Relaxed crystal structures

In2Sn2O5 (P-3m1), relaxed in r2SCAN+rVV10:
{"group": "P-3m1", "cell": {"a": 3.404, "c": 12.89}, "sites": [["In", "2d", "1/3", "2/3", 0.1114], ["Sn", "2d", "1/3", "2/3", 0.6098], ["O", "1a", 0, 0, 0], ["O", "2c", 0, 0, 0.3238], ["O", "2d", "1/3", "2/3", 0.833]]}

In2Sn2O5 (P2/c), relaxed in r2SCAN+rVV10:
{"group": "P2/c", "cell": {"a": 9.592, "b": 5.403, "c": 5.712, "beta": 96.51}, "sites": [["In", "4g", 0.0912, 0.7503, 0.0425], ["Sn", "4g", 0.3416, 0.2392, 0.9812], ["O", "2e", 0, 0.0489, 0.25], ["O", "4g", 0.1309, 0.6081, 0.4111], ["O", "4g", 0.2904, 0.9087, 0.1402]]}

In2Sn2O5 (P21/c), relaxed in r2SCAN+rVV10:
{"group": "P2_1/c", "cell": {"a": 36.176, "b": 5.448, "c": 5.592, "beta": 92.86}, "sites": [["In", "4e", 0.0812, 0.0011, 0.2793], ["In", "4e", 0.0315, 0.5, 0.2139], ["In", "4e", 0.193, 0.4966, 0.7716], ["In", "4e", 0.1438, -0.0035, 0.7086], ["Sn", "4e", 0.2598, 0.9851, 0.6844], ["Sn", "4e", 0.34, 0.5026, 0.6977], ["Sn", "4e", 0.4016, 0.0014, 0.7183], ["Sn", "4e", 0.4693, 0.5005, 0.7401], ["O", "4e", 0.0565, 0.2949, 0.4962], ["O", "4e", 0.0894, 0.8549, 0.6459], ["O", "4e", 0.0229, 0.6437, 0.8456], ["O", "4e", 0.1675, 0.7955, 0.9941], ["O", "4e", 0.2047, 0.3609, 0.1431], ["O", "4e", 0.1359, 0.148, 0.3434], ["O", "4e", 0.2444, 0.6646, 0.8502], ["O", "4e", 0.37, 0.2501, 0.9582], ["O", "4e", 0.3718, 0.7503, 0.9589], ["O", "4e", 0.4997, 0.25, -0.0001]]}

In2Sn2O5 (P-4m2), relaxed in r2SCAN+rVV10:
{"group": "P-4m2", "cell": {"a": 3.714, "c": 9.844}, "sites": [["In", "2g", 0, 0.5, 0.1393], ["Sn", "2g", 0, 0.5, 0.6278], ["O", "1a", 0, 0, 0], ["O", "2e", 0, 0, 0.271], ["O", "2f", 0.5, 0.5, 0.2382]]}

In2Sn2O5 (P21/m), relaxed in r2SCAN+rVV10:
{"group": "P2_1/m", "cell": {"a": 11.92, "b": 3.493, "c": 7.029, "beta": 103.03}, "sites": [["In", "2e", 0.1247, 0.25, 0.0514], ["In", "2e", 0.3809, 0.75, 0.926], ["Sn", "2e", 0.1132, 0.75, 0.4679], ["Sn", "2e", 0.3759, 0.25, 0.4967], ["O", "2e", 1.0328, 0.75, 0.1603], ["O", "2e", 0.1909, 0.25, 0.3642], ["O", "2e", 0.2275, 0.75, 0.008], ["O", "2e", 0.4589, 0.25, 0.8448], ["O", "2e", 0.3111, 0.75, 0.6134]]}

In2Sn2O5 (P2/c), relaxed in r2SCAN+rVV10:
{"group": "P2/c", "cell": {"a": 9.562, "b": 5.433, "c": 5.438, "beta": 87.33}, "sites": [["In", "4g", 0.0991, 0.7532, 0.02], ["Sn", "4g", 0.3398, 0.2398, -0.0043], ["O", "2e", 0, 0.0419, 0.25], ["O", "4g", 0.1356, 0.6164, 0.3915], ["O", "4g", 0.2877, 0.895, 0.853]]}

In2Sn2O5 (C2/m), relaxed in r2SCAN+rVV10:
{"group": "C2/m", "cell": {"a": 11.156, "b": 3.92, "c": 6.966, "beta": 86.5}, "sites": [["In", "4i", 0.6207, 0, 0.5853], ["Sn", "4i", 0.1517, 0, 0.1168], ["O", "2a", 0, 0, 0], ["O", "4i", 0.1718, 0, 0.3974], ["O", "4i", 0.2975, 0, -0.0885]]}

In2Sn2O5 (C2/c), relaxed in r2SCAN+rVV10:
{"group": "C2/c", "cell": {"a": 19.079, "b": 5.358, "c": 5.736, "beta": 80.45}, "sites": [["In", "8f", 0.0463, 0.7508, 1.0005], ["Sn", "8f", 0.1741, 0.2392, 0.8164], ["O", "4e", 0, 0.0501, 0.25], ["O", "8f", 0.0668, 0.6082, 0.3483], ["O", "8f", 0.1468, 0.9135, 1.0058]]}

In2Sn2O5 (P21/c), relaxed in r2SCAN+rVV10:
{"group": "P2_1/c", "cell": {"a": 37.688, "b": 5.398, "c": 5.752, "beta": 90.22}, "sites": [["In", "4e", 0.0303, 0.0007, 0.3006], ["In", "4e", 0.0769, 0.0016, 0.7482], ["In", "4e", 0.1371, 0.5038, 0.8484], ["In", "4e", 0.1832, 0.0025, 0.7983], ["Sn", "4e", 0.2472, 0.5156, 0.916], ["Sn", "4e", 0.3247, 0.0268, 0.9496], ["Sn", "4e", 0.3932, 0.5282, 0.8085], ["Sn", "4e", 0.4658, 0.0289, 0.8207], ["O", "4e", 0.0217, 0.6455, 0.1591], ["O", "4e", 0.0537, 0.202, 0.0247], ["O", "4e", 0.085, 0.6466, 0.8909], ["O", "4e", 0.1291, 0.1495, 0.7043], ["O", "4e", 0.1592, 0.7012, 0.5689], ["O", "4e", 0.1944, 0.1408, 0.438], ["O", "4e", 0.2323, 0.6685, 0.2364], ["O", "4e", 0.3467, 0.1878, 0.2526], ["O", "4e", 0.371, 0.6898, 0.5071], ["O", "4e", 0.4884, 0.1926, 0.1199]]}
